Relaxed surfaces of Ni2SbTe2 (P63/mmc)

Miller indices refer to the conventional cell with roughly a = 4.0 Å, c = 15.9 Å. A slab's termination, or an adsorbate's site, needn't be the most stable one. Unless it was free, the lattice is the bulk crystal's, which may come from another functional.

A (0001) slab (4 Ni, 2 Sb and 4 Te atoms), relaxed in RPBE:
10
Lattice="3.9831 0 0 -1.9915 3.4494 0 0 0 27.3979" pbc="T T F"
Te 0 2.3 5.718
Ni 0 0 6.943
Sb 1.992 1.15 8.279
Ni 0 0 9.615
Te 0 2.3 10.84
Te 1.992 1.15 16.558
Ni 0 0 17.783
Sb 0 2.3 19.119
Ni 0 0 20.454
Te 1.992 1.15 21.68

A (0001) slab with CO2H added as an adsorbate (1 C, 1 H, 12 Ni, 2 O, 6 Sb and 12 Te atoms), relaxed in RPBE with the first 15 atoms held:
34
Lattice="0 6.8989 0 -5.9746 3.4494 0 0 0 27.3979" pbc="T T F"
Te -3.983 2.3 4.468
Te 0 2.3 4.468
Te -1.992 5.749 4.468
Ni 0 0 5.693
Ni -1.992 3.449 5.693
Ni -3.983 6.899 5.693
Sb -1.992 1.15 7.029
Sb -3.983 4.599 7.029
Sb 0 4.599 7.029
Ni 0 0 8.365
Ni -1.992 3.449 8.365
Ni -3.983 6.899 8.365
Te -3.983 2.3 9.59
Te 0 2.3 9.59
Te -1.992 5.749 9.59
Te -4.059 4.633 14.484
Te -0.077 4.635 14.489
Te -2.066 8.084 14.489
Ni -2.061 3.478 15.713
Ni -4.062 6.943 15.71
Ni -0.08 6.93 15.714
Sb -0.091 2.347 16.999
Sb -2.051 5.795 16.996
Sb -4.06 9.209 17.003
Ni -2.049 3.474 18.387
Ni -0.097 6.918 18.393
Ni -4.057 6.955 18.394
Te -4.055 4.641 19.499
Te -0.083 4.635 19.599
Te -2.06 8.084 19.602
H -3.702 6.518 21.705
C -4.002 4.626 21.826
O -4.141 3.596 22.419
O -3.805 5.827 22.393

A (0001) slab (12 Ni, 6 Sb and 12 Te atoms), relaxed in RPBE with the first 15 atoms held:
30
Lattice="0 6.8989 0 -5.9746 3.4494 0 0 0 27.3979" pbc="T T F"
Te -3.983 2.3 4.468
Te 0 2.3 4.468
Te -1.992 5.749 4.468
Ni 0 0 5.693
Ni -1.992 3.449 5.693
Ni -3.983 6.899 5.693
Sb -1.992 1.15 7.029
Sb -3.983 4.599 7.029
Sb 0 4.599 7.029
Ni 0 0 8.365
Ni -1.992 3.449 8.365
Ni -3.983 6.899 8.365
Te -3.983 2.3 9.59
Te 0 2.3 9.59
Te -1.992 5.749 9.59
Te -4.058 4.634 14.522
Te -0.075 4.634 14.522
Te -2.067 8.084 14.522
Ni -2.067 3.484 15.738
Ni -4.058 6.934 15.738
Ni -0.075 6.934 15.738
Sb -0.075 2.334 17.074
Sb -2.067 5.784 17.074
Sb -4.058 9.233 17.075
Ni -2.067 3.484 18.41
Ni -4.058 6.933 18.41
Ni -0.075 6.934 18.41
Te -4.058 4.634 19.629
Te -0.075 4.634 19.628
Te -2.067 8.083 19.628

A (0001) slab with CO2H added as an adsorbate (1 C, 1 H, 12 Ni, 2 O, 6 Sb and 12 Te atoms), relaxed in RPBE with the first 15 atoms held:
34
Lattice="0 6.8989 0 -5.9746 3.4494 0 0 0 27.3979" pbc="T T F"
Te -3.983 2.3 4.468
Te 0 2.3 4.468
Te -1.992 5.749 4.468
Ni 0 0 5.693
Ni -1.992 3.449 5.693
Ni -3.983 6.899 5.693
Sb -1.992 1.15 7.029
Sb -3.983 4.599 7.029
Sb 0 4.599 7.029
Ni 0 0 8.365
Ni -1.992 3.449 8.365
Ni -3.983 6.899 8.365
Te -3.983 2.3 9.59
Te 0 2.3 9.59
Te -1.992 5.749 9.59
Te -4.041 4.626 15.146
Te -0.056 4.622 15.131
Te -2.052 8.08 15.131
Ni -2.034 3.477 16.353
Ni -4.033 6.94 16.353
Ni -0.078 6.914 16.353
Sb -0.061 2.334 17.665
Sb -2.043 5.78 17.689
Sb -4.036 9.22 17.666
Ni -2.033 3.461 19.046
Ni -4.046 6.948 19.046
Ni -0.054 6.929 19.04
Te -4.05 4.622 20.177
Te -0.057 4.632 20.25
Te -2.045 8.074 20.25
O -4.588 4.315 22.361
O -2.633 5.42 22.76
C -3.659 4.843 23.122
H -3.902 4.718 24.203

A (0001) slab (12 Ni, 6 Sb and 12 Te atoms), relaxed in RPBE with the first 15 atoms held:
30
Lattice="0 6.8989 0 -5.9746 3.4494 0 0 0 27.3979" pbc="T T F"
Te -3.983 2.3 4.468
Te 0 2.3 4.468
Te -1.992 5.749 4.468
Ni 0 0 5.693
Ni -1.992 3.449 5.693
Ni -3.983 6.899 5.693
Sb -1.992 1.15 7.029
Sb -3.983 4.599 7.029
Sb 0 4.599 7.029
Ni 0 0 8.365
Ni -1.992 3.449 8.365
Ni -3.983 6.899 8.365
Te -3.983 2.3 9.59
Te 0 2.3 9.59
Te -1.992 5.749 9.59
Te -4.039 4.628 15.136
Te -0.056 4.628 15.136
Te -2.048 8.077 15.136
Ni -2.048 3.478 16.355
Ni -4.039 6.927 16.355
Ni -0.056 6.927 16.355
Sb -0.056 2.328 17.69
Sb -2.048 5.777 17.69
Sb -4.039 9.227 17.69
Ni -2.048 3.478 19.025
Ni -4.039 6.927 19.025
Ni -0.056 6.927 19.025
Te -4.039 4.628 20.244
Te -0.056 4.628 20.244
Te -2.048 8.077 20.244
